Relaxed structures: R-3m Sb2Te3(0001) on P63mc ZnS(0001)A [4H polytype]

3 cells of Sb2Te3(0001) on 4 of ZnS(0001)A, with [1-100] along [11-20]; the film is strained by +2.4% and +2.4% in the plane and −3.0% along its normal. The learned potential PET-MAD placed the film on the substrate, for up to three pairs of terminations. DFT then relaxed up to 6 Å on each side of the interface, with the rest of the substrate held and the rest of the film rigid, and the same atoms of each slab alone.

The interface (32 S, 18 Sb, 27 Te and 32 Zn atoms), relaxed in r2SCAN+rVV10:
109
Lattice="7.5918 0 0 -3.7959 6.5747 0 0 0 67.2" pbc="T T F"
S 3.794 2.159 7.218
S -1.864 5.505 7.22
S 1.863 5.505 7.22
Zn 3.795 0.009 8.097
Zn 2.279 3.515 8.153
Zn 5.309 3.516 8.151
Zn 3.794 6.139 8.152
S -0.002 0.02 10.416
S 3.795 0.003 10.443
S -1.886 3.282 10.415
S 1.881 3.282 10.415
Zn 1.915 1.089 11.201
Zn 5.675 1.089 11.2
Zn -0.002 4.406 11.2
Zn 3.793 4.387 11.212
S 1.898 1.096 13.533
S 5.694 1.096 13.533
S 0 4.383 13.533
S 3.796 4.383 13.533
Zn 0 0 14.312
Zn 3.796 0 14.312
Zn -1.898 3.287 14.312
Zn 1.898 3.287 14.312
S 0 0 16.636
S 3.796 0 16.636
S -1.898 3.287 16.636
S 1.898 3.287 16.636
Zn 0 2.192 17.415
Zn 3.796 2.192 17.415
Zn -1.898 5.479 17.415
Zn 1.898 5.479 17.415
S 0 2.192 19.745
S 3.796 2.192 19.745
S -1.898 5.479 19.745
S 1.898 5.479 19.745
Zn 0 0 20.525
Zn 3.796 0 20.525
Zn -1.898 3.287 20.525
Zn 1.898 3.287 20.525
S 0 0 22.848
S 3.796 0 22.848
S -1.898 3.287 22.848
S 1.898 3.287 22.848
Zn 1.898 1.096 23.627
Zn 5.694 1.096 23.627
Zn 0 4.383 23.627
Zn 3.796 4.383 23.627
S 3.799 4.397 25.947
S 1.924 1.121 25.951
S 5.703 1.088 25.966
S -0.021 4.388 25.955
Zn 0.038 0.014 26.722
Zn 1.892 3.318 26.714
Zn 5.676 3.282 26.731
Zn 0.003 6.573 26.752
S 0.089 0.027 29.036
S 1.877 3.373 29.032
S 5.644 3.272 29.065
S 0.003 6.567 29.079
Zn -0.004 2.241 29.771
Zn 3.72 2.21 29.81
Zn -1.874 5.435 29.908
Zn 1.959 5.556 29.856
S 0.089 2.055 32.068
Te 3.284 1.827 32.382
Te 2.498 5.916 32.38
Te -1.402 5.043 32.599
Sb 1.372 3.735 33.555
Sb 5.653 2.465 33.675
Sb -2.604 6.539 34.856
Te 3.819 4.243 36.055
Te -0.107 6.502 36.239
Te -0.056 2.156 36.587
Sb 2.472 2.137 38.275
Sb -1.324 4.329 38.275
Sb 2.472 6.52 38.275
Te 4.999 2.138 39.932
Te 1.203 4.329 39.932
Te -2.593 6.521 39.932
Te -0.06 2.138 42.837
Te 3.736 4.329 42.837
Te -0.06 6.521 42.837
Sb 2.471 2.138 44.491
Sb -1.325 4.329 44.491
Sb 2.471 6.521 44.491
Te 5 2.138 46.417
Te 1.204 4.329 46.417
Te -2.592 6.521 46.417
Sb -0.059 2.137 48.344
Sb 3.737 4.329 48.344
Sb -0.059 6.52 48.344
Te 2.469 2.138 50
Te -1.327 4.329 50
Te 2.469 6.521 50
Te 5.001 2.138 52.905
Te 1.205 4.329 52.905
Te -2.591 6.521 52.905
Sb -0.06 2.138 54.56
Sb 3.736 4.329 54.56
Sb -0.06 6.521 54.56
Te 2.47 2.137 56.483
Te -1.326 4.328 56.483
Te 2.469 6.52 56.483
Sb 5.004 2.135 58.421
Sb 1.208 4.326 58.421
Sb -2.587 6.518 58.421
Te -0.058 2.135 60.072
Te 3.737 4.326 60.072
Te -0.058 6.518 60.072

The strained slab of R-3m Sb2Te3(0001) alone (18 Sb and 27 Te atoms), relaxed in r2SCAN+rVV10:
45
Lattice="7.5918 0 0 -3.7959 6.5747 0 0 0 40.32" pbc="T T F"
Te 0.596 1.162 6.506
Te 4.391 3.354 6.509
Te 0.597 5.547 6.508
Sb 3.127 1.168 8.156
Sb -0.667 3.36 8.154
Sb 3.129 5.552 8.156
Te 5.66 1.165 10.092
Te 1.863 3.357 10.092
Te -1.931 5.547 10.093
Sb 0.602 1.164 12.017
Sb 4.398 3.356 12.017
Sb 0.602 5.547 12.017
Te 3.13 1.164 13.673
Te -0.666 3.356 13.673
Te 3.13 5.548 13.673
Te 5.662 1.164 16.579
Te 1.866 3.356 16.579
Te -1.93 5.547 16.579
Sb 0.601 1.164 18.233
Sb 4.397 3.356 18.233
Sb 0.601 5.547 18.233
Te 3.131 1.164 20.159
Te -0.665 3.356 20.159
Te 3.131 5.548 20.159
Sb 5.663 1.164 22.086
Sb 1.868 3.356 22.086
Sb -1.928 5.547 22.086
Te 0.599 1.164 23.742
Te 4.395 3.356 23.742
Te 0.599 5.548 23.742
Te 3.131 1.164 26.647
Te -0.665 3.356 26.647
Te 3.131 5.547 26.647
Sb 5.662 1.164 28.301
Sb 1.867 3.356 28.301
Sb -1.929 5.547 28.301
Te 0.6 1.164 30.225
Te 4.396 3.355 30.225
Te 0.6 5.547 30.225
Sb 3.135 1.162 32.163
Sb -0.661 3.353 32.163
Sb 3.135 5.545 32.163
Te 5.664 1.161 33.814
Te 1.868 3.353 33.814
Te -1.928 5.545 33.814

The interface (32 S, 18 Sb, 27 Te and 32 Zn atoms), relaxed in r2SCAN+rVV10:
109
Lattice="7.5918 0 0 -3.7959 6.5747 0 0 0 67.2" pbc="T T F"
S -1.9 3.336 7.216
S -3.764 6.56 7.215
S -0.039 6.561 7.217
Zn -0.384 1.977 8.145
Zn 4.178 1.977 8.146
Zn -1.901 5.486 8.103
Zn 1.894 5.923 8.147
S 0.001 2.197 10.416
S 3.793 2.196 10.417
S 1.897 5.48 10.418
S -1.899 5.483 10.458
Zn -1.899 3.304 11.209
Zn 1.897 3.291 11.194
Zn -3.784 6.572 11.209
Zn -0.013 6.571 11.209
S 0 0 13.533
S 3.796 0 13.533
S -1.898 3.287 13.533
S 1.898 3.287 13.533
Zn 1.898 1.096 14.312
Zn 5.694 1.096 14.312
Zn 0 4.383 14.312
Zn 3.796 4.383 14.312
S 1.898 1.096 16.643
S 5.694 1.096 16.643
S 0 4.383 16.643
S 3.796 4.383 16.643
Zn 0 0 17.422
Zn 3.796 0 17.422
Zn -1.898 3.287 17.422
Zn 1.898 3.287 17.422
S 0 0 19.745
S 3.796 0 19.745
S -1.898 3.287 19.745
S 1.898 3.287 19.745
Zn 0 2.192 20.524
Zn 3.796 2.192 20.524
Zn -1.898 5.479 20.524
Zn 1.898 5.479 20.524
S 0 2.192 22.855
S 3.796 2.192 22.855
S -1.898 5.479 22.855
S 1.898 5.479 22.855
Zn 0 0 23.635
Zn 3.796 0 23.635
Zn -1.898 3.287 23.635
Zn 1.898 3.287 23.635
S 0 0.017 25.962
S 1.908 3.284 25.958
S 5.674 3.278 25.951
S 0.015 6.547 25.955
Zn 1.925 1.085 26.718
Zn -0.014 4.347 26.727
Zn 3.798 4.403 26.735
Zn 5.683 1.097 26.758
S 1.977 1.075 29.043
S -0.028 4.294 29.045
S 5.675 1.101 29.09
S 3.799 4.44 29.074
Zn 0.046 0.062 29.82
Zn 1.936 3.27 29.783
Zn 5.635 3.293 29.92
Zn 0.027 6.484 29.871
S 1.713 3.276 32.077
Te -0.079 0.626 32.39
Te 0.062 5.835 32.394
Te 5.053 3.071 32.601
Sb 2.522 1.321 33.574
Sb 3.089 4.824 33.673
Sb -0.647 3.39 34.858
Te -2.05 5.548 36.059
Te 5.668 1.247 36.248
Te 1.875 3.373 36.596
Sb 0.602 1.198 38.283
Sb 4.398 3.39 38.283
Sb 0.602 5.581 38.283
Te 3.129 1.199 39.94
Te -0.667 3.39 39.94
Te 3.129 5.582 39.94
Te 5.661 1.198 42.845
Te 1.865 3.39 42.845
Te -1.93 5.582 42.845
Sb 0.601 1.198 44.499
Sb 4.397 3.39 44.499
Sb 0.601 5.582 44.499
Te 3.13 1.199 46.425
Te -0.666 3.39 46.425
Te 3.13 5.582 46.425
Sb 5.663 1.198 48.352
Sb 1.867 3.39 48.352
Sb -1.929 5.581 48.352
Te 0.599 1.199 50.008
Te 4.395 3.39 50.008
Te 0.599 5.582 50.008
Te 3.131 1.198 52.913
Te -0.665 3.39 52.913
Te 3.131 5.582 52.913
Sb 5.662 1.198 54.567
Sb 1.866 3.39 54.567
Sb -1.93 5.582 54.567
Te 0.599 1.198 56.491
Te 4.395 3.389 56.491
Te 0.599 5.581 56.491
Sb 3.134 1.196 58.429
Sb -0.662 3.387 58.429
Sb 3.134 5.579 58.429
Te 5.663 1.196 60.08
Te 1.867 3.387 60.08
Te -1.928 5.579 60.08
